Relaxed point defects in Ba3Sr4O7 (R-3m)

Each is one defect in a periodic cell, named by the atoms that it adds and removes. Nearby atoms may have rearranged, and its site needn't be the most stable one. Unless it was free, the lattice is the bulk crystal's, which may come from another functional.

Sr in place of one O atom (Ba21O48Sr29, charge +3, atomic moments summing to 0.3 μB), loosely relaxed in r2SCAN:
98
Lattice="-7.5136 -6.507 0 1.8784 -9.7605 0 -3.7568 -2.169 21.6124" pbc="T T T"
O -5.664 -14.113 1.644
O -3.746 -10.761 1.613
O 0.006 -10.824 1.646
O -5.714 -7.613 1.619
O -1.856 -7.629 1.644
O 0.039 -4.399 1.627
Sr -1.918 -11.298 3.016
Sr -6.143 -5.751 3.024
Sr -1.346 -5.73 3.034
Sr -5.484 -11.921 3.073
Sr -7.585 -8.821 3.075
Sr 0.008 -8.68 3.092
Sr -3.852 -8.542 3.076
Sr -3.749 -4.315 3.659
O -3.657 -12.944 4.481
O -5.631 -9.759 4.527
O -3.845 -6.435 4.468
O -1.872 -3.36 4.5
O -1.91 -9.572 4.561
O -7.648 -6.622 4.56
O 0.186 -6.568 4.556
Ba -5.602 -14.118 6.298
Ba -0.024 -10.869 6.292
Ba -7.487 -10.848 6.277
Ba -3.764 -10.824 6.28
Ba -5.647 -7.614 6.274
Ba -1.88 -7.563 6.297
Ba -3.754 -4.342 6.758
O 0 -8.672 7.825
O -5.62 -11.944 7.86
O -1.9 -11.901 7.947
O -7.523 -8.677 7.858
O -3.748 -8.654 7.861
O -1.834 -5.414 7.949
O -5.646 -5.461 7.952
Sr -7.51 -13.018 9.393
Sr -5.631 -9.765 9.383
Sr -1.875 -9.764 9.389
Sr -7.515 -6.507 9.386
Sr -3.808 -12.98 9.466
Sr -3.761 -6.569 9.471
Sr -1.822 -3.228 9.465
O -7.504 -17.343 10.796
O -5.642 -14.098 10.798
O -7.495 -10.838 10.791
O -3.766 -10.832 10.795
O -5.642 -7.609 10.79
O -1.873 -7.604 10.795
O -3.755 -4.337 10.767
Sr -7.512 -15.182 12.259
Sr -5.655 -11.922 12.276
Sr -1.872 -11.929 12.266
Sr -7.495 -8.667 12.28
Sr -3.758 -8.692 12.278
Sr -5.636 -5.425 12.268
Sr -1.876 -5.426 12.262
O -7.519 -13.008 13.696
O -3.756 -13.014 13.683
O -9.392 -9.763 13.683
O -5.634 -9.765 13.707
O -1.883 -9.765 13.694
O -7.509 -6.506 13.693
O -3.753 -6.506 13.685
Ba -5.637 -14.099 15.328
Ba -7.52 -10.84 15.337
Ba -3.753 -10.85 15.331
Ba -9.393 -7.59 15.328
Ba -5.632 -7.584 15.333
Ba -1.877 -7.593 15.331
Ba -3.758 -4.336 15.323
O -7.508 -15.176 17.029
O -9.397 -11.93 17.042
O -5.644 -11.932 17.032
O -1.873 -11.939 17.033
O -7.524 -8.673 17.03
O -3.758 -8.668 17.032
O -5.632 -5.429 17.032
Sr -7.521 -13.007 18.399
Sr -3.766 -13.015 18.383
Sr -9.393 -9.764 18.403
Sr -5.635 -9.752 18.382
Sr -1.877 -9.765 18.376
Sr -7.515 -6.506 18.409
Sr -3.75 -6.502 18.404
O -9.36 -14.115 19.929
O -7.526 -10.809 19.932
O -3.758 -10.842 19.868
O -3.788 -4.36 19.928
O -5.638 -14.119 19.954
O -9.383 -7.58 19.956
O -5.654 -7.588 19.954
Ba -7.566 -15.149 21.446
Ba -5.627 -11.894 21.437
Ba -1.915 -11.937 21.444
Ba -7.517 -8.731 21.442
Ba -3.734 -8.696 21.447
Ba -5.587 -5.392 21.443
Ba -9.4 -11.93 21.543

Sr in place of one O atom (Ba21O48Sr29, charge -1, atomic moments summing to 0.5 μB), relaxed in r2SCAN:
98
Lattice="-7.5136 -6.507 0 1.8784 -9.7605 0 -3.7568 -2.169 21.6124" pbc="T T T"
Ba -5.569 -16.201 0.019
Ba -5.626 -9.759 0.021
Ba -1.854 -9.829 0.002
Ba -0.086 -6.474 0.013
O -3.745 -10.787 1.749
O 0.033 -10.774 1.737
O 0.098 -4.386 1.745
O -5.732 -14.11 1.769
O -5.721 -7.68 1.757
O -1.876 -7.653 1.763
Sr -3.747 -4.341 1.75
Sr -5.541 -11.946 3.095
Sr -7.576 -8.77 3.087
Sr -0.006 -8.688 3.126
Sr -3.814 -8.603 3.098
Sr -1.885 -11.609 3.234
Sr -5.912 -5.584 3.221
Sr -1.593 -5.6 3.23
O -3.712 -13.036 4.541
O -3.778 -6.464 4.521
O -1.957 -3.318 4.49
O -7.577 -6.56 4.633
O 0.062 -6.534 4.646
O -5.649 -9.768 4.654
O -1.89 -9.708 4.652
Ba -3.762 -4.349 6.158
Ba -5.629 -14.101 6.279
Ba -3.779 -10.854 6.268
Ba 0.003 -10.862 6.29
Ba -7.515 -10.834 6.265
Ba -5.631 -7.602 6.257
Ba -1.894 -7.593 6.282
O -5.658 -11.933 7.909
O -1.886 -11.935 7.916
O -7.511 -8.682 7.914
O -3.763 -8.687 7.917
O -0.01 -8.691 7.898
O -5.639 -5.432 7.925
O -1.878 -5.429 7.922
Sr -7.52 -13.011 9.373
Sr -3.749 -13.02 9.361
Sr -5.638 -9.763 9.374
Sr -1.885 -9.772 9.369
Sr -7.51 -6.512 9.37
Sr -3.761 -6.498 9.363
Sr -1.891 -3.264 9.363
O -5.636 -14.104 10.791
O -7.517 -10.847 10.798
O -3.757 -10.844 10.796
O -0.002 -10.844 10.796
O -5.639 -7.592 10.795
O -1.878 -7.594 10.794
O -3.759 -4.338 10.794
Sr -7.511 -15.178 12.273
Sr -5.632 -11.934 12.263
Sr -1.876 -11.93 12.268
Sr -7.515 -8.673 12.27
Sr -3.757 -8.667 12.27
Sr -5.634 -5.421 12.271
Sr -1.879 -5.424 12.268
O -7.508 -13.006 13.677
O -3.757 -13.01 13.676
O -9.387 -9.753 13.675
O -5.633 -9.756 13.674
O -1.874 -9.757 13.673
O -7.512 -6.501 13.681
O -3.757 -6.501 13.68
Ba -5.632 -14.097 15.393
Ba -7.509 -10.837 15.384
Ba -3.752 -10.838 15.37
Ba -9.386 -7.584 15.393
Ba -5.636 -7.587 15.392
Ba -1.87 -7.588 15.376
Ba -3.752 -4.329 15.377
O -7.517 -15.166 16.99
O -9.387 -11.919 16.989
O -5.622 -11.914 16.986
O -1.88 -11.92 16.987
O -7.508 -8.674 16.992
O -3.745 -8.67 16.984
O -5.615 -5.405 16.988
Sr -7.5 -12.995 18.481
Sr -3.75 -12.993 18.498
Sr -5.616 -9.756 18.491
Sr -1.888 -9.762 18.487
Sr -9.395 -9.75 18.479
Sr -7.506 -6.49 18.512
Sr -3.746 -6.506 18.48
O -5.628 -14.05 19.823
O -9.411 -7.587 19.813
O -5.597 -7.589 19.807
O -9.388 -14.085 19.88
O -7.503 -10.839 19.884
O -3.739 -10.829 19.92
O -3.738 -4.313 19.887
Ba -7.614 -15.141 21.493
Ba -7.503 -8.76 21.485
Ba -5.533 -5.385 21.482
